Relaxed structures from a DFT study of Mn on B's site at the coherent twin boundary on (111) in BN (F-43m)

They can include metastable forms and reference structures, such as a clean host or a free molecule. Learned potentials proposed many of the starting structures, and made any amorphous part.

A guest at one site (B191MnN192, charge -1, net moment 5 μB), relaxed in r2SCAN:
384
Lattice="7.6573 -4.4209 0 0 8.8419 0 0 0 33.382" pbc="T T T"
N 3.829 -2.211 1.531
N 6.381 -2.211 1.531
N 0 0 1.532
N 2.552 0 1.531
N 5.105 0 1.531
N 1.276 2.21 1.531
N 3.829 2.21 1.531
N 6.381 2.211 1.531
N 0 4.421 1.531
N 2.552 4.421 1.531
N 5.105 4.421 1.531
N 1.276 6.632 1.531
B 5.105 -2.948 2.058
B 1.276 -0.737 2.059
B 3.828 -0.737 2.057
B 6.381 -0.737 2.057
B 0 1.473 2.059
B 2.552 1.473 2.058
B 5.105 1.474 2.057
B 1.276 3.684 2.057
B 3.829 3.684 2.057
B 6.381 3.684 2.059
B 0 5.895 2.058
B 2.552 5.895 2.057
N 5.105 -2.947 3.609
N 1.276 -0.737 3.611
N 3.828 -0.736 3.607
N 6.381 -0.738 3.607
N 0 1.473 3.611
N 2.552 1.474 3.609
N 5.106 1.474 3.607
N 1.276 3.683 3.607
N 3.829 3.685 3.607
N 6.381 3.684 3.611
N 0 5.894 3.609
N 2.552 5.895 3.607
B 6.382 -3.685 4.141
B 2.552 -1.474 4.137
B 5.103 -1.473 4.135
B 1.275 0.736 4.141
B 3.83 0.738 4.135
B 6.381 0.735 4.135
B 0 2.947 4.137
B 2.554 2.948 4.135
B 5.105 2.947 4.137
B 1.276 5.156 4.135
B 3.827 5.159 4.135
B 0 7.369 4.141
N 6.38 -3.683 5.692
N 2.553 -1.474 5.686
N 5.101 -1.472 5.683
N 1.277 0.738 5.692
N 3.832 0.739 5.683
N 6.381 0.732 5.683
N 0 2.948 5.686
N 2.556 2.949 5.683
N 5.104 2.947 5.686
N 1.276 5.153 5.683
N 3.825 5.16 5.683
N 0 7.367 5.692
B 3.827 -2.209 6.216
B 6.375 -2.207 6.213
B 0 0 6.237
B 2.559 0.003 6.213
B 5.105 0 6.213
B 1.282 2.214 6.213
B 3.831 2.212 6.216
B 6.381 2.203 6.213
B 0 4.419 6.216
B 2.552 4.421 6.213
B 5.098 4.424 6.213
B 1.276 6.624 6.213
N 3.829 -2.211 7.772
N 6.368 -2.196 7.752
N 0 0 7.794
N 2.572 0.004 7.752
N 5.105 0 7.765
N 1.289 2.225 7.752
N 3.828 2.21 7.772
N 6.375 2.192 7.752
N 0 4.421 7.772
N 2.552 4.421 7.765
N 5.085 4.425 7.752
N 1.282 6.613 7.752
B 5.106 -2.948 8.298
B 1.329 -0.767 8.294
B 3.841 -0.738 8.305
B 6.376 -0.725 8.305
B 0 1.535 8.294
B 2.551 1.473 8.298
B 5.097 1.463 8.305
B 1.281 3.696 8.305
B 3.816 3.683 8.305
B 6.328 3.653 8.294
B 0 5.897 8.298
B 2.56 5.884 8.305
N 1.517 -0.876 9.776
N 0 1.752 9.776
N 6.14 3.545 9.776
N 5.115 -2.953 9.871
N 3.879 -0.747 9.884
N 6.364 -0.688 9.884
N 5.071 1.435 9.884
N 2.542 1.468 9.871
N 1.293 3.733 9.884
N 3.778 3.674 9.884
N 0 5.906 9.871
N 2.586 5.856 9.884
B 3.847 -2.221 10.402
B 6.388 -2.163 10.388
Mn 0 0 10.421
B 2.59 -0.03 10.388
B 5.105 0 10.409
B 3.81 2.2 10.402
B 6.336 2.193 10.388
B 1.269 2.258 10.388
B 0 4.443 10.402
B 2.552 4.421 10.409
B 5.067 4.391 10.388
B 1.321 6.614 10.388
N 3.836 -2.215 11.98
N 6.386 -2.206 11.984
N 2.554 -0.007 11.984
N 5.105 0 11.988
N 1.271 2.215 11.984
N 3.821 2.206 11.98
N 6.374 2.213 11.984
N 0 4.43 11.98
N 2.552 4.421 11.988
N 5.104 4.414 11.984
N 1.283 6.634 11.984
N 0 0 12.274
B 2.554 -1.475 12.497
B 5.11 -1.475 12.499
B 3.825 0.733 12.499
B 6.38 0.742 12.499
B 0 2.95 12.497
B 2.547 2.946 12.499
B 5.103 2.946 12.497
B 1.277 5.163 12.499
B 3.832 5.154 12.499
B 6.384 -3.686 12.554
B 1.273 0.735 12.554
B 0 7.371 12.554
N 6.356 -3.67 14.127
N 2.553 -1.474 14.079
N 5.103 -1.473 14.081
N 3.83 0.738 14.081
N 6.381 0.735 14.081
N 1.301 0.751 14.127
N 0 2.949 14.079
N 2.554 2.948 14.081
N 5.104 2.947 14.08
N 1.276 5.156 14.081
N 3.827 5.159 14.081
N 0 7.34 14.127
B 5.096 -2.942 14.612
B 1.28 -0.739 14.61
B 3.828 -0.735 14.591
B 6.38 -0.738 14.591
B 0 1.478 14.61
B 2.561 1.479 14.612
B 5.106 1.473 14.591
B 1.277 3.683 14.591
B 3.829 3.686 14.591
B 6.378 3.682 14.61
B 0 5.885 14.612
B 2.551 5.894 14.591
N 5.097 -2.943 16.182
N 1.279 -0.738 16.18
N 3.828 -0.736 16.169
N 6.38 -0.738 16.169
N 0 1.477 16.18
N 2.56 1.478 16.182
N 5.106 1.474 16.169
N 1.277 3.683 16.169
N 3.829 3.685 16.169
N 6.378 3.683 16.18
N 0 5.885 16.182
N 2.551 5.895 16.169
B 3.825 -2.209 16.686
B 6.379 -2.209 16.687
B 0 0 16.688
B 2.555 0.001 16.687
B 5.105 0 16.681
B 1.279 2.212 16.687
B 3.832 2.212 16.686
B 6.381 2.208 16.687
B 0 4.417 16.686
B 2.552 4.421 16.681
B 5.102 4.422 16.687
B 1.276 6.629 16.687
N 3.826 -2.209 18.258
N 6.38 -2.21 18.258
N 0 0 18.258
N 2.554 0 18.258
N 5.105 0 18.255
N 1.277 2.211 18.258
N 3.831 2.212 18.258
N 6.381 2.209 18.258
N 0 4.418 18.258
N 2.552 4.421 18.255
N 5.104 4.421 18.258
N 1.276 6.63 18.258
B 6.38 -3.684 18.77
B 2.552 -1.473 18.771
B 5.104 -1.473 18.77
B 1.277 0.737 18.77
B 3.83 0.737 18.769
B 6.381 0.736 18.769
B 0 2.947 18.771
B 2.553 2.948 18.769
B 5.105 2.948 18.771
B 1.276 5.157 18.77
B 3.828 5.158 18.769
B 0 7.367 18.77
N 6.381 -3.684 20.339
N 2.552 -1.474 20.34
N 5.104 -1.473 20.339
N 1.276 0.737 20.339
N 3.829 0.737 20.339
N 6.381 0.736 20.339
N 0 2.947 20.34
N 2.553 2.947 20.339
N 5.105 2.947 20.34
N 1.276 5.157 20.339
N 3.828 5.158 20.339
N 0 7.368 20.339
B 5.105 -2.947 20.853
B 1.276 -0.737 20.854
B 3.829 -0.737 20.854
B 6.381 -0.737 20.854
B 0 1.473 20.854
B 2.553 1.474 20.853
B 5.105 1.473 20.854
B 1.276 3.684 20.854
B 3.829 3.684 20.854
B 6.381 3.684 20.854
B 0 5.894 20.853
B 2.552 5.894 20.854
N 5.105 -2.947 22.42
N 1.276 -0.737 22.42
N 3.829 -0.737 22.42
N 6.381 -0.737 22.42
N 0 1.473 22.42
N 2.553 1.474 22.42
N 5.105 1.473 22.42
N 1.276 3.684 22.42
N 3.829 3.684 22.42
N 6.381 3.684 22.42
N 0 5.894 22.42
N 2.552 5.894 22.42
B 3.829 -2.211 22.936
B 6.381 -2.211 22.936
B 0 0 22.936
B 2.552 0 22.936
B 5.105 0 22.936
B 1.276 2.21 22.936
B 3.829 2.21 22.936
B 6.381 2.21 22.936
B 0 4.421 22.936
B 2.552 4.421 22.936
B 5.105 4.421 22.936
B 1.276 6.631 22.936
N 3.829 -2.211 24.5
N 6.381 -2.211 24.5
N 0 0 24.5
N 2.552 0 24.5
N 5.105 0 24.5
N 1.276 2.21 24.5
N 3.829 2.21 24.5
N 6.381 2.21 24.5
N 0 4.421 24.5
N 2.552 4.421 24.5
N 5.105 4.421 24.5
N 1.276 6.631 24.5
B 6.381 -3.684 25.022
B 2.552 -1.474 25.022
B 5.105 -1.474 25.022
B 1.276 0.737 25.022
B 3.829 0.737 25.022
B 6.381 0.737 25.022
B 0 2.947 25.022
B 2.552 2.947 25.022
B 5.105 2.947 25.022
B 1.276 5.158 25.022
B 3.829 5.158 25.022
B 0 7.368 25.022
N 6.381 -3.684 26.597
N 2.552 -1.474 26.597
N 5.105 -1.474 26.597
N 1.276 0.737 26.597
N 3.829 0.737 26.597
N 6.381 0.737 26.597
N 0 2.947 26.597
N 2.552 2.947 26.597
N 5.105 2.947 26.597
N 1.276 5.158 26.597
N 3.829 5.158 26.597
N 0 7.368 26.597
B 3.829 -2.211 27.119
B 6.381 -2.211 27.119
B 0 0 27.119
B 2.552 0 27.119
B 5.105 0 27.119
B 1.276 2.21 27.119
B 3.829 2.21 27.119
B 6.381 2.21 27.119
B 0 4.421 27.119
B 2.552 4.421 27.119
B 5.105 4.421 27.119
B 1.276 6.631 27.119
N 3.829 -2.211 28.678
N 6.381 -2.211 28.678
N 0 0 28.678
N 2.552 0 28.678
N 5.105 0 28.678
N 1.276 2.21 28.678
N 3.829 2.21 28.678
N 6.381 2.21 28.678
N 0 4.421 28.678
N 2.552 4.421 28.678
N 5.105 4.421 28.678
N 1.276 6.631 28.678
B 5.105 -2.947 29.199
B 1.276 -0.737 29.199
B 3.829 -0.737 29.199
B 6.381 -0.737 29.199
B 0 1.473 29.199
B 2.552 1.473 29.199
B 5.105 1.473 29.199
B 1.276 3.684 29.199
B 3.829 3.684 29.199
B 6.381 3.684 29.199
B 0 5.894 29.199
B 2.552 5.894 29.199
N 5.105 -2.948 30.757
N 1.276 -0.737 30.757
N 3.829 -0.737 30.757
N 6.381 -0.737 30.757
N 0 1.473 30.757
N 2.552 1.473 30.757
N 5.105 1.473 30.757
N 1.276 3.684 30.757
N 3.829 3.684 30.757
N 6.381 3.684 30.757
N 0 5.894 30.757
N 2.552 5.894 30.757
B 6.381 -3.684 31.28
B 2.552 -1.474 31.28
B 5.105 -1.474 31.28
B 1.276 0.737 31.28
B 3.829 0.737 31.28
B 6.381 0.737 31.28
B 0 2.947 31.28
B 2.552 2.947 31.28
B 5.105 2.947 31.28
B 1.276 5.158 31.28
B 3.829 5.158 31.28
B 0 7.368 31.28
N 6.381 -3.684 32.835
N 2.552 -1.474 32.835
N 5.105 -1.474 32.835
N 1.276 0.737 32.835
N 3.828 0.737 32.835
N 6.381 0.737 32.835
N 0 2.947 32.835
N 2.552 2.947 32.835
N 5.105 2.947 32.835
N 1.276 5.158 32.835
N 3.829 5.158 32.835
N 0 7.368 32.835
B 3.829 -2.211 33.36
B 6.381 -2.211 33.36
B 0 0 33.361
B 2.552 0 33.36
B 5.105 0 33.36
B 1.276 2.21 33.36
B 3.828 2.21 33.36
B 6.381 2.211 33.36
B 0 4.421 33.36
B 2.552 4.421 33.36
B 5.105 4.421 33.36
B 1.276 6.631 33.36

A guest at one site (B191MnN192, charge -1, net moment 5 μB), relaxed in r2SCAN:
384
Lattice="7.6573 -4.4209 0 0 8.8419 0 0 0 33.382" pbc="T T T"
N 3.82 -2.205 1.51
N 6.379 -2.211 1.517
N 0 0 1.525
N 2.553 0.002 1.517
N 5.105 0 1.521
N 1.279 2.21 1.517
N 3.838 2.216 1.51
N 6.383 2.209 1.517
N 0 4.41 1.51
N 2.553 4.421 1.521
N 5.104 4.423 1.517
N 1.275 6.63 1.517
B 5.091 -2.939 2.036
B 3.825 -0.733 2.048
B 6.38 -0.743 2.048
B 2.567 1.482 2.036
B 5.111 1.475 2.048
B 1.278 3.678 2.048
B 3.833 3.688 2.048
B 0 5.878 2.036
B 2.547 5.896 2.048
B 1.277 -0.737 2.055
B 0 1.473 2.055
B 6.381 3.684 2.055
N 5.074 -2.929 3.565
N 1.28 -0.739 3.606
N 3.824 -0.729 3.602
N 6.377 -0.746 3.602
N 0 1.478 3.606
N 2.584 1.492 3.565
N 5.115 1.474 3.602
N 1.281 3.675 3.602
N 3.834 3.692 3.602
N 6.378 3.682 3.606
N 0 5.858 3.565
N 2.543 5.895 3.602
B 6.339 -3.66 4.12
B 2.546 -1.47 4.135
B 5.09 -1.467 4.127
B 3.843 0.747 4.127
B 6.383 0.72 4.127
B 1.319 0.761 4.12
B 0 2.939 4.135
B 2.568 2.954 4.127
B 5.112 2.951 4.135
B 1.275 5.141 4.127
B 3.815 5.168 4.127
B 0 7.319 4.12
N 6.155 -3.553 5.601
N 1.503 0.868 5.601
N 0 7.106 5.601
N 2.543 -1.468 5.693
N 5.071 -1.44 5.697
N 3.875 0.75 5.697
N 6.369 0.69 5.697
N 0 2.936 5.693
N 2.587 2.981 5.697
N 5.115 2.953 5.693
N 1.288 5.111 5.697
N 3.782 5.171 5.697
B 3.809 -2.199 6.217
B 6.337 -2.195 6.202
Mn 0 0 6.236
B 2.589 0.03 6.202
B 5.105 0 6.216
B 1.321 2.226 6.202
B 3.849 2.222 6.217
B 6.39 2.164 6.202
B 0 4.398 6.217
B 2.553 4.421 6.216
B 5.069 4.451 6.202
B 1.268 6.585 6.202
N 3.822 -2.206 7.795
N 6.374 -2.213 7.8
N 2.554 0.007 7.8
N 5.105 0 7.797
N 1.284 2.208 7.8
N 3.836 2.214 7.795
N 6.387 2.206 7.8
N 0 4.413 7.795
N 2.553 4.421 7.797
N 5.104 4.428 7.8
N 1.271 6.627 7.8
N 0 0 8.083
B 5.103 -2.946 8.318
B 3.826 -0.732 8.316
B 6.379 -0.742 8.316
B 2.555 1.475 8.318
B 5.111 1.474 8.316
B 1.279 3.679 8.316
B 3.832 3.689 8.316
B 0 5.892 8.318
B 2.547 5.895 8.316
B 1.275 -0.736 8.372
B 0 1.471 8.372
B 6.383 3.685 8.372
N 5.107 -2.948 9.913
N 3.832 -0.738 9.91
N 6.38 -0.734 9.91
N 2.551 1.473 9.913
N 5.103 1.471 9.91
N 1.277 3.687 9.91
N 3.826 3.683 9.91
N 0 5.896 9.913
N 2.555 5.892 9.91
N 1.3 -0.751 9.959
N 0 1.501 9.959
N 6.357 3.67 9.959
B 3.831 -2.212 10.424
B 6.381 -2.203 10.44
B 0 0 10.449
B 2.56 -0.003 10.44
B 5.105 0 10.423
B 1.277 2.218 10.44
B 3.827 2.209 10.424
B 6.375 2.206 10.44
B 0 4.423 10.424
B 2.553 4.421 10.423
B 5.098 4.417 10.44
B 1.283 6.627 10.44
N 3.828 -2.21 12.002
N 6.376 -2.207 12.011
N 0 0 12.015
N 2.558 0.002 12.011
N 5.105 0 12.001
N 1.281 2.214 12.011
N 3.83 2.211 12.002
N 6.381 2.204 12.011
N 0 4.42 12.002
N 2.553 4.421 12.001
N 5.1 4.423 12.011
N 1.277 6.625 12.011
B 6.379 -3.683 12.521
B 2.554 -1.474 12.518
B 5.103 -1.472 12.517
B 1.279 0.738 12.521
B 3.831 0.738 12.517
B 6.381 0.734 12.517
B 0 2.948 12.518
B 2.555 2.948 12.517
B 5.104 2.947 12.518
B 1.277 5.155 12.517
B 3.827 5.159 12.517
B 0 7.365 12.521
N 6.38 -3.684 14.091
N 2.553 -1.474 14.089
N 5.103 -1.473 14.089
N 1.278 0.737 14.091
N 3.831 0.738 14.089
N 6.381 0.735 14.089
N 0 2.947 14.089
N 2.554 2.948 14.089
N 5.105 2.947 14.089
N 1.276 5.156 14.089
N 3.827 5.159 14.089
N 0 7.367 14.091
B 5.104 -2.947 14.602
B 1.277 -0.737 14.602
B 3.829 -0.736 14.602
B 6.381 -0.737 14.602
B 0 1.474 14.602
B 2.554 1.474 14.602
B 5.106 1.473 14.602
B 1.277 3.684 14.602
B 3.829 3.685 14.602
B 6.381 3.684 14.602
B 0 5.893 14.602
B 2.552 5.894 14.602
N 5.105 -2.947 16.171
N 1.277 -0.737 16.171
N 3.829 -0.737 16.171
N 6.381 -0.737 16.171
N 0 1.474 16.171
N 2.553 1.474 16.171
N 5.106 1.474 16.171
N 1.277 3.684 16.171
N 3.829 3.684 16.171
N 6.381 3.684 16.171
N 0 5.894 16.171
N 2.552 5.894 16.171
B 3.829 -2.21 16.685
B 6.381 -2.211 16.685
B 0 0 16.685
B 2.553 0 16.685
B 5.105 0 16.685
B 1.277 2.21 16.685
B 3.829 2.211 16.685
B 6.381 2.21 16.685
B 0 4.42 16.685
B 2.553 4.421 16.685
B 5.105 4.421 16.685
B 1.276 6.631 16.685
N 3.829 -2.211 18.252
N 6.381 -2.211 18.252
N 0 0 18.252
N 2.553 0 18.252
N 5.105 0 18.252
N 1.277 2.21 18.252
N 3.829 2.21 18.252
N 6.381 2.21 18.252
N 0 4.421 18.252
N 2.553 4.421 18.252
N 5.105 4.421 18.252
N 1.276 6.631 18.252
B 6.381 -3.684 18.768
B 2.553 -1.474 18.768
B 5.105 -1.474 18.768
B 1.277 0.737 18.768
B 3.829 0.737 18.768
B 6.381 0.737 18.768
B 0 2.947 18.768
B 2.553 2.947 18.768
B 5.105 2.947 18.768
B 1.277 5.158 18.768
B 3.829 5.158 18.768
B 0 7.368 18.768
N 6.381 -3.684 20.332
N 2.553 -1.474 20.332
N 5.105 -1.474 20.332
N 1.277 0.737 20.332
N 3.829 0.737 20.332
N 6.381 0.737 20.332
N 0 2.947 20.332
N 2.553 2.947 20.332
N 5.105 2.947 20.332
N 1.277 5.158 20.332
N 3.829 5.158 20.332
N 0 7.368 20.332
B 5.105 -2.947 20.85
B 1.277 -0.737 20.85
B 3.829 -0.737 20.85
B 6.381 -0.737 20.85
B 0 1.474 20.85
B 2.553 1.474 20.85
B 5.105 1.474 20.85
B 1.277 3.684 20.85
B 3.829 3.684 20.85
B 6.381 3.684 20.85
B 0 5.894 20.85
B 2.553 5.894 20.85
N 5.105 -2.947 22.412
N 1.277 -0.737 22.412
N 3.829 -0.737 22.412
N 6.381 -0.737 22.412
N 0 1.474 22.412
N 2.553 1.474 22.412
N 5.105 1.474 22.412
N 1.277 3.684 22.412
N 3.829 3.684 22.412
N 6.381 3.684 22.412
N 0 5.894 22.412
N 2.553 5.894 22.412
B 3.829 -2.211 22.931
B 6.381 -2.211 22.931
B 0 0 22.931
B 2.553 0 22.931
B 5.105 0 22.931
B 1.277 2.21 22.931
B 3.829 2.21 22.931
B 6.381 2.21 22.931
B 0 4.421 22.931
B 2.553 4.421 22.931
B 5.105 4.421 22.931
B 1.277 6.631 22.931
N 3.829 -2.211 24.49
N 6.381 -2.211 24.49
N 0 0 24.49
N 2.553 0 24.49
N 5.105 0 24.49
N 1.277 2.21 24.49
N 3.829 2.21 24.49
N 6.381 2.21 24.49
N 0 4.421 24.49
N 2.553 4.421 24.49
N 5.105 4.421 24.49
N 1.277 6.631 24.49
B 6.381 -3.684 25.016
B 2.553 -1.474 25.016
B 5.105 -1.474 25.016
B 1.277 0.737 25.016
B 3.829 0.737 25.016
B 6.381 0.737 25.016
B 0 2.947 25.016
B 2.553 2.947 25.016
B 5.105 2.947 25.016
B 1.277 5.158 25.016
B 3.829 5.158 25.016
B 0 7.368 25.016
N 6.381 -3.684 26.586
N 2.553 -1.474 26.586
N 5.105 -1.474 26.586
N 1.277 0.737 26.586
N 3.829 0.737 26.586
N 6.381 0.737 26.586
N 0 2.947 26.586
N 2.553 2.947 26.586
N 5.105 2.947 26.586
N 1.277 5.158 26.586
N 3.829 5.158 26.586
N 0 7.368 26.586
B 3.829 -2.211 27.112
B 6.381 -2.211 27.112
B 0 0 27.112
B 2.553 0 27.112
B 5.105 0 27.112
B 1.277 2.21 27.112
B 3.829 2.21 27.112
B 6.381 2.21 27.112
B 0 4.421 27.112
B 2.553 4.421 27.112
B 5.105 4.421 27.112
B 1.277 6.631 27.112
N 3.829 -2.211 28.666
N 6.381 -2.211 28.666
N 0 0 28.666
N 2.553 0 28.666
N 5.105 0 28.666
N 1.277 2.21 28.666
N 3.829 2.21 28.666
N 6.381 2.21 28.666
N 0 4.421 28.666
N 2.553 4.421 28.666
N 5.105 4.421 28.666
N 1.276 6.631 28.666
B 5.105 -2.947 29.192
B 1.276 -0.737 29.191
B 3.829 -0.737 29.191
B 6.381 -0.737 29.191
B 0 1.473 29.191
B 2.553 1.473 29.192
B 5.105 1.473 29.191
B 1.277 3.684 29.191
B 3.829 3.684 29.191
B 6.382 3.684 29.191
B 0 5.895 29.192
B 2.553 5.894 29.191
N 5.105 -2.947 30.745
N 1.276 -0.737 30.744
N 3.829 -0.737 30.744
N 6.381 -0.737 30.744
N 0 1.473 30.744
N 2.553 1.473 30.745
N 5.105 1.474 30.744
N 1.277 3.684 30.744
N 3.829 3.684 30.744
N 6.382 3.684 30.744
N 0 5.895 30.745
N 2.553 5.894 30.744
B 6.382 -3.684 31.271
B 2.552 -1.473 31.27
B 5.105 -1.474 31.271
B 1.276 0.736 31.271
B 3.829 0.737 31.271
B 6.381 0.736 31.271
B 0 2.946 31.27
B 2.553 2.947 31.271
B 5.106 2.948 31.27
B 1.277 5.157 31.271
B 3.829 5.158 31.271
B 0 7.368 31.271
N 6.382 -3.684 32.823
N 2.551 -1.473 32.819
N 5.104 -1.473 32.822
N 1.276 0.736 32.823
N 3.83 0.737 32.822
N 6.381 0.736 32.822
N 0 2.945 32.819
N 2.554 2.948 32.822
N 5.107 2.948 32.819
N 1.276 5.157 32.822
N 3.828 5.158 32.822
N 0 7.369 32.823
B 3.825 -2.208 33.347
B 3.833 2.213 33.347
B 0 4.416 33.347
B 6.381 -2.211 33.35
B 0 0 33.354
B 2.552 0 33.35
B 5.105 0 33.351
B 1.277 2.21 33.35
B 6.382 2.211 33.35
B 2.553 4.421 33.351
B 5.106 4.421 33.35
B 1.276 6.632 33.35
